Relaxed point defects in Ba3Bi2Se6 (C2/m)

Each is one defect in a periodic cell, named by the atoms that it adds and removes. Nearby atoms may have rearranged, and its site needn't be the most stable one. Unless it was free, the lattice is the bulk crystal's, which may come from another functional.

Bi in place of one Se atom (Ba18Bi13Se35, charge -1), loosely relaxed in r2SCAN+rVV10:
66
Lattice="7.4306 -6.5813 -0.0049 7.4306 6.5813 -0.0049 -1.0138 0 22.1559" pbc="T T T"
Se 14.858 0.001 -0.008
Se 7.43 2.199 -0.006
Ba 5.381 -4.392 1.017
Ba 5.383 -0.001 0.997
Ba 5.382 4.389 1.018
Se 3.247 -2.197 2.086
Se 10.669 0.008 2.125
Se 3.247 2.212 2.085
Bi 8.776 -2.2 3.022
Bi 1.355 0.01 2.983
Bi 8.778 2.221 3.024
Se 6.971 -4.417 3.786
Se 6.976 0.003 3.782
Se 6.972 4.424 3.786
Ba 4.91 -2.199 5.262
Se 2.66 -0.002 5.335
Ba 12.226 0.004 5.307
Ba 4.908 2.201 5.257
Se 9.972 -2.243 5.437
Se 9.97 2.243 5.442
Se 6.129 -4.343 7.466
Se 6.123 4.35 7.461
Se 6.124 0.004 7.556
Ba 0.98 0.002 7.935
Ba 8.436 -2.201 8.167
Ba 8.429 2.212 8.169
Se 10.632 0.006 9.217
Se 3.103 -2.101 9.371
Se 3.107 2.103 9.368
Bi 4.997 -4.405 9.974
Bi 4.878 0.005 9.994
Bi 5.005 4.412 9.975
Se 6.933 -2.265 11.067
Bi 14.324 0.002 11.11
Se 6.917 2.271 11.067
Bi 8.974 0 12.146
Bi 8.855 -4.406 12.152
Bi 8.865 4.408 12.153
Se 10.741 -2.097 12.772
Se 10.751 2.104 12.763
Se 3.22 -0.002 12.916
Ba 5.422 -2.211 13.966
Ba 5.414 2.208 13.967
Ba 12.846 0.002 14.274
Se 7.723 0.001 14.583
Se 7.728 -4.348 14.67
Se 7.722 4.35 14.663
Se 3.878 -2.25 16.695
Se 3.877 2.253 16.7
Ba 1.628 -0.001 16.828
Se 11.149 0.005 16.846
Ba 8.922 -2.206 16.886
Ba 8.919 2.209 16.882
Se 6.87 -4.431 18.357
Se 6.864 -0.002 18.36
Se 6.87 4.427 18.357
Bi 5.065 -2.221 19.117
Bi 5.067 2.203 19.119
Bi 12.485 -0.008 19.18
Se 3.175 -0.007 20.013
Se 10.596 -2.218 20.066
Se 10.595 2.205 20.064
Ba 8.461 -4.392 21.128
Ba 8.463 0.003 21.141
Ba 8.462 4.397 21.129
Se 6.415 -2.197 22.146

Bi in place of one Ba atom (Ba35Bi25Se72, charge +1), relaxed in r2SCAN+rVV10:
132
Lattice="0 -13.1627 0 -14.8613 0 0.0097 1.0138 0 -22.1559" pbc="T T T"
Se -6.516 -11.106 -22.072
Se -13.805 -8.774 -22.124
Se -6.417 -6.581 -22.119
Se -13.802 -4.386 -22.118
Se -6.513 -2.058 -22.069
Se -13.803 0 -22.134
Ba -1.001 -6.581 -21.15
Bi -8.266 -13.161 -21.137
Ba -0.985 -10.975 -21.137
Ba -8.476 -8.788 -21.098
Ba -8.475 -4.373 -21.098
Ba -0.984 -2.185 -21.134
Se -10.436 -11.112 -20.029
Se -3.16 -8.793 -20.027
Se -10.577 -6.58 -20.009
Se -3.158 -4.365 -20.019
Se -10.442 -2.055 -20.027
Se -3.16 0.001 -20.033
Bi -5.002 -10.924 -19.118
Bi -12.47 -8.767 -19.102
Bi -5.073 -6.58 -19.103
Bi -12.471 -4.393 -19.107
Bi -5.004 -2.236 -19.119
Bi -12.405 -0.002 -19.119
Se -6.988 0 -18.591
Se 0.62 -6.583 -18.352
Se 0.589 -10.943 -18.339
Se -6.852 -8.76 -18.323
Se -6.853 -4.401 -18.322
Se 0.588 -2.217 -18.336
Ba -1.498 -13.159 -16.879
Ba -8.954 -10.98 -16.878
Ba -1.544 -8.792 -16.851
Ba -8.959 -2.18 -16.876
Ba -8.96 -6.578 -16.838
Ba -1.548 -4.363 -16.843
Se -11.258 -13.16 -16.676
Se -3.856 -11.007 -16.69
Se -11.243 -8.783 -16.699
Se -3.816 -6.58 -16.707
Se -11.247 -4.379 -16.702
Se -3.858 -2.148 -16.69
Se -7.633 -13.159 -14.627
Se -0.233 -10.965 -14.604
Se -7.653 -8.776 -14.598
Se -0.228 -6.577 -14.619
Se -7.654 -4.378 -14.597
Se -0.232 -2.187 -14.602
Ba -12.795 -13.157 -13.985
Ba -5.36 -10.959 -13.965
Ba -12.789 -8.771 -14
Ba -5.357 -6.576 -14.007
Ba -12.789 -4.382 -14
Ba -5.361 -2.194 -13.965
Se -10.61 -10.966 -12.823
Se -3.174 -8.771 -12.828
Se -10.612 -6.581 -12.814
Se -3.173 -4.391 -12.83
Se -10.611 -2.195 -12.821
Se -3.177 0 -12.817
Bi -1.403 -10.972 -12.156
Bi -8.831 -8.777 -12.158
Bi -1.399 -6.585 -12.169
Bi -8.832 -4.392 -12.157
Bi -1.402 -2.197 -12.154
Bi -8.836 -0.003 -12.176
Se -14.324 -8.775 -11.06
Se -6.898 -6.581 -11.067
Se -14.325 -4.386 -11.059
Se -14.329 0.001 -11.057
Se -6.915 -10.973 -11.05
Se -6.916 -2.188 -11.049
Bi -4.973 -13.158 -9.968
Bi -12.386 -10.962 -9.974
Bi -4.97 -8.768 -9.97
Bi -12.39 -6.576 -9.957
Bi -4.97 -4.385 -9.97
Bi -12.386 -2.191 -9.975
Se -3.19 -10.965 -9.319
Se -10.611 -8.776 -9.305
Se -3.183 -6.58 -9.328
Se -10.611 -4.383 -9.305
Se -3.19 -2.195 -9.319
Se -10.59 0.001 -9.347
Ba -8.439 -10.97 -8.102
Ba -1.009 -8.778 -8.13
Ba -8.434 -6.584 -8.131
Ba -1.009 -4.392 -8.128
Ba -8.439 -2.198 -8.1
Ba -1.02 -0.003 -8.144
Se -13.568 -10.975 -7.531
Se -6.134 -8.775 -7.523
Se -13.568 -6.585 -7.519
Se -6.134 -4.394 -7.523
Se -13.569 -2.195 -7.532
Se -6.135 -0.003 -7.523
Se -10.019 -11.016 -5.418
Se -2.531 -8.77 -5.42
Se -9.97 -6.582 -5.431
Se -2.532 -4.394 -5.418
Se -10.02 -2.15 -5.416
Se -2.511 -0.001 -5.42
Ba -4.82 -10.973 -5.272
Ba -12.275 -8.773 -5.252
Ba -12.277 -4.393 -5.252
Ba -4.82 -2.191 -5.271
Ba -12.358 -0.001 -5.266
Ba -4.841 -6.583 -5.248
Se -6.935 -8.794 -3.8
Se -14.381 -6.582 -3.785
Se -6.935 -4.365 -3.8
Se -6.928 0.001 -3.813
Se -14.362 -10.957 -3.736
Se -14.365 -2.204 -3.739
Bi -1.319 -13.161 -2.993
Bi -8.768 -10.977 -3.043
Bi -1.331 -8.773 -3.002
Bi -8.763 -6.58 -3.014
Bi -1.331 -4.389 -3
Bi -8.768 -2.183 -3.041
Se -3.236 -10.964 -2.097
Se -10.631 -8.769 -2.108
Se -3.29 -6.581 -2.07
Se -10.632 -4.392 -2.107
Se -3.234 -2.199 -2.095
Se -10.54 0.001 -1.947
Ba -5.414 -8.811 -0.984
Ba -12.785 -6.581 -1.001
Ba -5.411 -4.355 -0.987
Ba -5.353 -0.001 -1.017
Ba -12.739 -10.982 -0.943
Ba -12.738 -2.177 -0.947
